Relaxed point defects in Cu2BeGeSe4 (I-4)

Each is one defect in a periodic cell, named by the atoms that it adds and removes. Nearby atoms may have rearranged, and its site needn't be the most stable one. Unless it was free, the lattice is the bulk crystal's, which may come from another functional.

One interstitial H atom (Be6Cu12Ge6HSe24, charge +1), loosely relaxed in HSE06:
49
Lattice="2.7405 -8.2214 -5.3248 2.7405 8.2214 -5.3248 8.2214 -2.7405 5.3248" pbc="T T T"
Cu 5.482 -2.695 -7.984
Ge 8.184 0.02 -7.96
Se 6.784 -4.159 -6.566
Se 4.172 -1.249 -6.578
Se 9.644 -1.242 -6.586
Se 6.771 1.322 -6.582
Se 4.15 4.224 -6.595
Cu 2.74 -8.186 -5.325
Be 5.48 -5.465 -5.327
Cu 2.753 -2.723 -5.323
Cu 8.234 -2.712 -5.324
Be 5.489 0.026 -5.334
Se 4.211 -4.158 -4.07
Se 9.689 -4.131 -4.054
Se 6.753 -1.293 -4.073
Se 12.239 -1.275 -4.072
Se 4.192 1.326 -4.082
Se 9.681 1.347 -4.076
Se 6.757 4.228 -4.098
Se 4.19 6.823 -4.07
Se 6.751 -6.756 -4.022
Ge 5.391 2.861 -2.753
Cu 2.728 -5.443 -2.678
Cu 8.229 -5.431 -2.656
Ge 5.488 -2.732 -2.669
Ge 10.982 -2.703 -2.657
Cu 8.266 -0.043 -2.722
Cu 2.708 0.071 -2.682
Se 7.079 1.647 -1.433
Se 9.523 -6.9 -1.254
Se 6.907 -3.991 -1.251
Se 3.993 -1.456 -1.322
Se 9.536 -1.446 -1.26
Se 1.429 1.5 -1.256
Se 9.534 4.077 -1.287
H 6.05 0.974 -0.547
Be 8.221 -8.19 0.001
Cu 5.476 -5.457 -0.007
Be 2.704 -2.707 -0.024
Be 8.257 -2.744 -0.017
Cu 10.956 0.013 -0.012
Be 8.303 2.852 0.074
Cu 5.176 -0.367 0.386
Se 9.517 -4.033 1.258
Se 7.025 -1.434 1.284
Se 9.525 1.463 1.269
Cu 5.465 -2.673 2.635
Ge 8.222 -5.449 2.656
Ge 8.232 0.064 2.692

One interstitial H atom (Be6Cu12Ge6HSe24, atomic moments summing to 0.7 μB), loosely relaxed in HSE06:
49
Lattice="2.7405 -8.2214 -5.3248 2.7405 8.2214 -5.3248 8.2214 -2.7405 5.3248" pbc="T T T"
Cu 5.527 -2.698 -7.998
Ge 8.193 0.033 -7.961
Cu 5.454 2.759 -7.968
Se 4.176 -1.294 -6.621
Se 9.643 -1.244 -6.578
Se 6.762 1.3 -6.567
Se 4.147 4.246 -6.592
Se 6.729 -4.09 -6.497
Cu 2.746 -8.174 -5.322
Be 5.459 -5.395 -5.313
Cu 2.749 -2.712 -5.321
Cu 8.226 -2.696 -5.29
Be 5.424 0.004 -5.349
Se 4.099 1.28 -4.207
Se 9.709 -4.15 -4.077
Se 6.721 -1.268 -4.065
Se 12.233 -1.28 -4.059
Se 9.683 1.355 -4.104
Se 6.739 4.257 -4.106
Se 4.202 6.833 -4.075
Se 6.739 -6.731 -4.029
Se 4.168 -4.148 -4.022
Cu 8.277 -0.037 -2.756
Cu 8.238 -5.421 -2.669
Ge 5.47 -2.706 -2.658
Ge 10.97 -2.731 -2.654
Cu 2.709 0.092 -2.704
Ge 5.36 2.787 -2.71
Se 9.528 -6.902 -1.261
Se 6.897 -3.993 -1.264
Se 9.502 -1.462 -1.305
Se 3.989 -1.408 -1.323
Se 7.232 1.591 -1.349
Se 9.545 4.082 -1.275
Se 1.441 1.509 -1.242
H 6.187 0.908 -0.544
Cu 10.921 0.021 -0.085
Be 8.227 -8.192 -0.005
Cu 5.441 -5.438 0
Be 2.737 -2.693 -0.022
Be 8.238 -2.739 -0.027
Be 8.355 2.803 0.098
Cu 5.178 -0.354 0.399
Se 9.504 -4.023 1.248
Se 7.022 -1.436 1.298
Se 9.586 1.447 1.299
Ge 8.221 -5.442 2.645
Cu 5.45 -2.696 2.64
Ge 8.254 0.063 2.689

One interstitial H atom (Be6Cu12Ge6HSe24, charge -1), loosely relaxed in HSE06:
49
Lattice="2.7405 -8.2214 -5.3248 2.7405 8.2214 -5.3248 8.2214 -2.7405 5.3248" pbc="T T T"
Cu 5.54 -2.726 -7.973
Se 6.821 -4.21 -6.567
Se 4.212 -1.285 -6.554
Se 9.671 -1.254 -6.56
Se 6.812 1.276 -6.57
Se 4.201 4.226 -6.582
Be 5.438 -5.523 -5.382
Cu 8.28 -2.777 -5.305
Be 5.528 -0.008 -5.293
Cu 2.816 2.684 -5.346
Cu 8.233 2.745 -5.305
Cu 2.792 -2.703 -5.236
Be 10.957 0.029 -5.242
Se 6.77 -6.764 -4.07
Se 6.76 4.19 -4.058
Se 4.216 6.834 -4.068
Se 4.24 -4.183 -4.049
Se 9.737 -4.204 -4.025
Se 6.796 -1.335 -4.044
Se 12.259 -1.313 -4.043
Se 4.242 1.281 -4.03
Se 9.664 1.321 -3.993
Ge 5.516 -8.199 -2.663
Cu 2.759 -5.475 -2.657
Cu 8.217 5.488 -2.653
Cu 8.226 -5.495 -2.6
Ge 11.002 -2.752 -2.64
Ge 5.471 -2.733 -2.635
Cu 8.219 -0.025 -2.619
Cu 2.652 0.141 -2.578
Ge 5.509 2.743 -2.645
Se 1.298 1.684 -1.375
Se 6.909 -4.016 -1.253
Se 4.021 -1.422 -1.288
Se 9.573 4.082 -1.25
Se 9.557 -1.495 -1.238
Se 6.962 1.493 -1.242
Se 9.492 -6.873 -1.057
Cu 0.096 0.106 -0.066
Be 8.243 -2.782 0.018
Be 2.754 -2.7 0.008
Cu 5.5 -0.008 -0.014
Be 8.35 2.759 0.018
Se 6.929 -1.538 1.205
Se 9.656 1.457 1.207
Se 9.533 -4.022 1.31
H 6.842 1.208 1.5
Ge 7.85 0.364 2.349
Ge 8.236 -5.45 2.689
